Relaxed crystal structures

Ca2Ga2O5 (Ima2), relaxed in r2SCANh:
{"group": "Ima2", "cell": {"a": 14.55, "b": 5.556, "c": 5.338}, "sites": [["Ca", "8c", 0.107, 0.0277, 0], ["Ga", "4a", 0, 0, 0.4883], ["Ga", "4b", 0.25, 0.5708, 0.0356], ["O", "4b", 0.25, 0.6243, 0.3852], ["O", "8c", 0.0141, 0.7458, 0.2399], ["O", "8c", 0.1411, 0.0695, 0.4586]]}

LiGaO2 (Pna21), relaxed in r2SCANh:
{"group": "Pna2_1", "cell": {"a": 5.383, "b": 6.334, "c": 4.992}, "sites": [["Ga", "4a", 0.083, 0.1261, 0], ["Li", "4a", 0.418, 0.1243, 0.4958], ["O", "4a", 0.4088, 0.1378, 0.8909], ["O", "4a", 0.0698, 0.113, 0.3698]]}

CdGa2O4 (Fd-3m), relaxed in r2SCANh:
{"group": "Fd-3m", "origin": 2, "cell": {"a": 8.585}, "sites": [["Cd", "8a", 0.125, 0.125, 0.125], ["Ga", "16d", 0.5, 0.5, 0.5], ["O", "32e", 0.2681, 0.2681, 0.2681]]}

GaAlO3 (R32), relaxed in r2SCANh:
{"group": "R32", "cell": {"a": 9.719, "c": 13.184}, "sites": [["Ga", "6c", 0, 0, 0.1068], ["Ga", "18f", 0.4984, -0.0037, 0.3948], ["Al", "6c", 0, 0, 0.3994], ["Al", "18f", 0.498, -0.0038, 0.1022], ["O", "9d", 0.8467, 0, 0], ["O", "9d", 0.353, 0, 0], ["O", "18f", 0.847, 0.4939, -0.0016], ["O", "9e", 0.1515, 0, 0.5], ["O", "9e", 0.6587, 0, 0.5], ["O", "18f", 0.1524, 0.4935, 0.4986]]}

GaAlO3 (C2/m), relaxed in r2SCANh:
{"group": "C2/m", "cell": {"a": 11.969, "b": 2.946, "c": 5.709, "beta": 104.27}, "sites": [["Ga", "4i", 0.0915, 0, 0.2968], ["Al", "4i", 0.3399, 0, 0.1815], ["O", "4i", 0.1649, 0, 0.6172], ["O", "4i", 0.175, 0, 0.0613], ["O", "4i", 0.5012, 0, 0.7591]]}

Ga3Al5O12 (P-1), relaxed in r2SCANh:
{"group": "P-1", "cell": {"a": 9.659, "b": 19.317, "c": 5.19, "alpha": 117.76, "beta": 89.94, "gamma": 119.97}, "sites": [["Ga", "2i", 0.9293, 0.0552, 0.071], ["Ga", "2i", 0.9291, 0.3058, 0.0759], ["Ga", "2i", 0.9261, 0.5526, 0.074], ["Ga", "2i", 0.9234, 0.7992, 0.0663], ["Ga", "2i", 0.1832, 0.0545, 0.5658], ["Ga", "2i", 0.6761, 0.0549, 0.5714], ["Al", "2i", 0.4295, 0.0531, 0.0545], ["Al", "2i", 0.43, 0.3039, 0.0591], ["Al", "2i", 0.427, 0.5508, 0.0573], ["Al", "2i", 0.4244, 0.7977, 0.0499], ["Al", "2i", 0.1811, 0.3018, 0.5527], ["Al", "2i", 0.178, 0.5496, 0.5484], ["Al", "2i", 0.1761, 0.7986, 0.5503], ["Al", "2i", 0.6742, 0.3017, 0.5566], ["Al", "2i", 0.6712, 0.5494, 0.5521], ["Al", "2i", 0.6696, 0.7986, 0.5539], ["O", "2i", 0.9731, 0.0001, 0.2511], ["O", "2i", 0.9744, 0.2512, 0.2601], ["O", "2i", 0.972, 0.4989, 0.2592], ["O", "2i", 0.9707, 0.7474, 0.2582], ["O", "2i", 0.4721, 0.0007, 0.241], ["O", "2i", 0.4736, 0.2518, 0.2507], ["O", "2i", 0.4711, 0.4996, 0.2492], ["O", "2i", 0.4694, 0.7478, 0.2472], ["O", "2i", 0.1356, 0.1784, 0.2619], ["O", "2i", 0.1334, 0.4269, 0.2609], ["O", "2i", 0.1298, 0.6741, 0.2588], ["O", "2i", 0.1237, 0.9226, 0.2488], ["O", "2i", 0.6278, 0.1758, 0.2504], ["O", "2i", 0.6252, 0.4245, 0.25], ["O", "2i", 0.6217, 0.6715, 0.2472], ["O", "2i", 0.6155, 0.9199, 0.2385], ["O", "2i", 0.287, 0.0806, 0.2512], ["O", "2i", 0.2851, 0.3303, 0.2565], ["O", "2i", 0.2823, 0.5777, 0.2523], ["O", "2i", 0.2793, 0.8223, 0.2474], ["O", "2i", 0.7746, 0.0788, 0.2518], ["O", "2i", 0.7729, 0.3288, 0.2568], ["O", "2i", 0.7704, 0.5763, 0.2527], ["O", "2i", 0.7674, 0.821, 0.2476]]}

Ga3Al5O12 (P-1), no spin, relaxed in r2SCANh:
{"group": "P-1", "cell": {"a": 9.661, "b": 19.313, "c": 7.094, "alpha": 90.05, "beta": 132.94, "gamma": 119.95}, "sites": [["Ga", "2i", 0.9627, 0.0548, 0.0681], ["Ga", "2i", 0.9655, 0.3054, 0.0735], ["Ga", "2i", 0.9617, 0.5522, 0.0716], ["Ga", "2i", 0.9554, 0.7989, 0.064], ["Ga", "2i", 0.4622, 0.0543, 0.5696], ["Ga", "2i", 0.9658, 0.055, 0.5685], ["Al", "2i", 0.4581, 0.0533, 0.0566], ["Al", "2i", 0.4606, 0.3041, 0.0612], ["Al", "2i", 0.4567, 0.551, 0.0593], ["Al", "2i", 0.4502, 0.7978, 0.0518], ["Al", "2i", 0.4537, 0.3014, 0.5557], ["Al", "2i", 0.4487, 0.5492, 0.5516], ["Al", "2i", 0.4481, 0.7984, 0.5537], ["Al", "2i", 0.9561, 0.302, 0.554], ["Al", "2i", 0.9507, 0.5497, 0.5494], ["Al", "2i", 0.9498, 0.7988, 0.5511], ["O", "2i", 0.0975, -0.0003, 0.2507], ["O", "2i", 0.1036, 0.2506, 0.2605], ["O", "2i", 0.1005, 0.4983, 0.2592], ["O", "2i", 0.0985, 0.7467, 0.2579], ["O", "2i", 0.5937, 0.0011, 0.2415], ["O", "2i", 0.5996, 0.2523, 0.2505], ["O", "2i", 0.5967, 0.5002, 0.2495], ["O", "2i", 0.5943, 0.7485, 0.2478], ["O", "2i", 0.2636, 0.178, 0.2596], ["O", "2i", 0.2612, 0.4266, 0.259], ["O", "2i", 0.2566, 0.6739, 0.2568], ["O", "2i", 0.2463, 0.9224, 0.2482], ["O", "2i", 0.7556, 0.1762, 0.2526], ["O", "2i", 0.7526, 0.4247, 0.2518], ["O", "2i", 0.7476, 0.6718, 0.2491], ["O", "2i", 0.7364, 0.9201, 0.2393], ["O", "2i", 0.412, 0.0809, 0.2516], ["O", "2i", 0.4127, 0.3307, 0.2569], ["O", "2i", 0.4079, 0.5781, 0.2529], ["O", "2i", 0.4025, 0.8228, 0.2478], ["O", "2i", 0.9006, 0.0784, 0.2508], ["O", "2i", 0.9016, 0.3284, 0.2559], ["O", "2i", 0.8969, 0.5758, 0.2516], ["O", "2i", 0.8914, 0.8205, 0.2466]]}

Ga3Al5O12 (P-1), relaxed in r2SCANh:
{"group": "P-1", "cell": {"a": 9.658, "b": 19.31, "c": 7.098, "alpha": 89.99, "beta": 133.02, "gamma": 119.91}, "sites": [["Ga", "2i", 0.9623, 0.0546, 0.0682], ["Ga", "2i", 0.9661, 0.3054, 0.0734], ["Ga", "2i", 0.9621, 0.5523, 0.0716], ["Ga", "2i", 0.9541, 0.799, 0.0637], ["Ga", "2i", 0.4625, 0.0542, 0.5698], ["Ga", "2i", 0.966, 0.0554, 0.5681], ["Al", "2i", 0.458, 0.0537, 0.0569], ["Al", "2i", 0.4613, 0.3042, 0.0611], ["Al", "2i", 0.4567, 0.551, 0.0592], ["Al", "2i", 0.4494, 0.7978, 0.0519], ["Al", "2i", 0.4522, 0.3015, 0.5562], ["Al", "2i", 0.4487, 0.5493, 0.5516], ["Al", "2i", 0.4493, 0.7983, 0.5532], ["Al", "2i", 0.9543, 0.3021, 0.5537], ["Al", "2i", 0.9505, 0.5497, 0.5495], ["Al", "2i", 0.9516, 0.7988, 0.5515], ["O", "2i", 0.4071, 0.0022, 0.2465], ["O", "2i", 0.412, 0.253, 0.2555], ["O", "2i", 0.4095, 0.5008, 0.2546], ["O", "2i", 0.4067, 0.7491, 0.2528], ["O", "2i", 0.8952, -0.0014, 0.2451], ["O", "2i", 0.9014, 0.25, 0.2549], ["O", "2i", 0.8984, 0.4977, 0.2533], ["O", "2i", 0.896, 0.746, 0.252], ["O", "2i", 0.1025, 0.1788, 0.2609], ["O", "2i", 0.1016, 0.4275, 0.2602], ["O", "2i", 0.0985, 0.6747, 0.258], ["O", "2i", 0.0973, 0.9233, 0.2489], ["O", "2i", 0.5991, 0.1755, 0.2515], ["O", "2i", 0.5981, 0.4239, 0.2509], ["O", "2i", 0.5944, 0.671, 0.2481], ["O", "2i", 0.5921, 0.9192, 0.2384], ["O", "2i", 0.2588, 0.0809, 0.255], ["O", "2i", 0.2626, 0.3307, 0.2604], ["O", "2i", 0.2584, 0.5782, 0.2564], ["O", "2i", 0.2486, 0.823, 0.2518], ["O", "2i", 0.7501, 0.0785, 0.2482], ["O", "2i", 0.7544, 0.3285, 0.2531], ["O", "2i", 0.7495, 0.5758, 0.2487], ["O", "2i", 0.7388, 0.8203, 0.2431]]}

GaAlO3 (Pna21), relaxed in r2SCANh:
{"group": "Pna2_1", "cell": {"a": 4.873, "b": 8.503, "c": 9.115}, "sites": [["Al", "4a", 0.6845, 0.8392, 0], ["Al", "4a", 0.1959, 0.3458, 0.7689], ["Ga", "4a", 0.8273, 0.6487, 0.6907], ["Ga", "4a", 0.6762, 0.4622, 0.9789], ["O", "4a", 0.3458, 0.8351, 0.8925], ["O", "4a", 0.0254, 0.4821, 0.6225], ["O", "4a", 0.4785, 0.6666, 0.6281], ["O", "4a", 0.5075, 0.6818, 0.1193], ["O", "4a", 0.8591, 0.3242, 0.8568], ["O", "4a", 0.3337, 0.501, 0.8906]]}

GaAlO3 (R3c), relaxed in r2SCANh:
{"group": "R3c", "cell": {"a": 4.857, "c": 13.15}, "sites": [["Ga", "6a", 0, 0, 0.357], ["Al", "6a", 0, 0, 0.1485], ["O", "18b", 0.2958, -0.0175, 0.2466]]}
